Relaxed structures from a DFT study of gaseous BMe2(NMe2); name: (dimethylamino)dimethylborane

They can include metastable forms and fragments. An ion may have rearranged or come apart. Learned potentials proposed many of the starting structures.

The neutral form of BMe2(NMe2) (1 B, 4 C, 12 H and 1 N atoms, singlet), relaxed in ωB97X-D3(BJ):
18
pbc="F F F"
B -0.689 -0.05 0.11
C -1.362 -0.669 1.407
H -2.03 -1.497 1.107
H -2.026 0.086 1.864
H -0.699 -1.048 2.196
C -1.664 0.496 -1.028
H -2.723 0.369 -0.756
H -1.507 1.57 -1.228
H -1.512 -0.025 -1.989
C 1.336 0.593 -1.248
N 0.707 0.03 -0.064
C 1.701 -0.43 0.891
H 0.586 0.939 -1.967
H 1.975 -0.157 -1.748
H 1.98 1.45 -0.98
H 1.227 -0.854 1.782
H 2.348 -1.205 0.441
H 2.353 0.403 1.209

The cation of BMe2(NMe2) (1 B, 4 C, 12 H and 1 N atoms, charge +1, doublet), relaxed in ωB97X-D3(BJ):
18
pbc="F F F"
B -0.766 -0.072 0.07
C -1.274 -1.222 0.985
H -2.253 -1.595 0.651
H -1.452 -0.77 1.982
H -0.583 -2.066 1.126
C -1.646 0.94 -0.717
H -2.579 1.157 -0.173
H -1.16 1.881 -1.009
H -1.962 0.422 -1.645
C 1.354 0.15 -1.371
N 0.732 0.075 -0.069
C 1.583 0.137 1.097
H 0.661 -0.178 -2.156
H 2.276 -0.451 -1.382
H 1.634 1.205 -1.557
H 1.004 0.402 1.99
H 2.028 -0.867 1.247
H 2.403 0.852 0.931
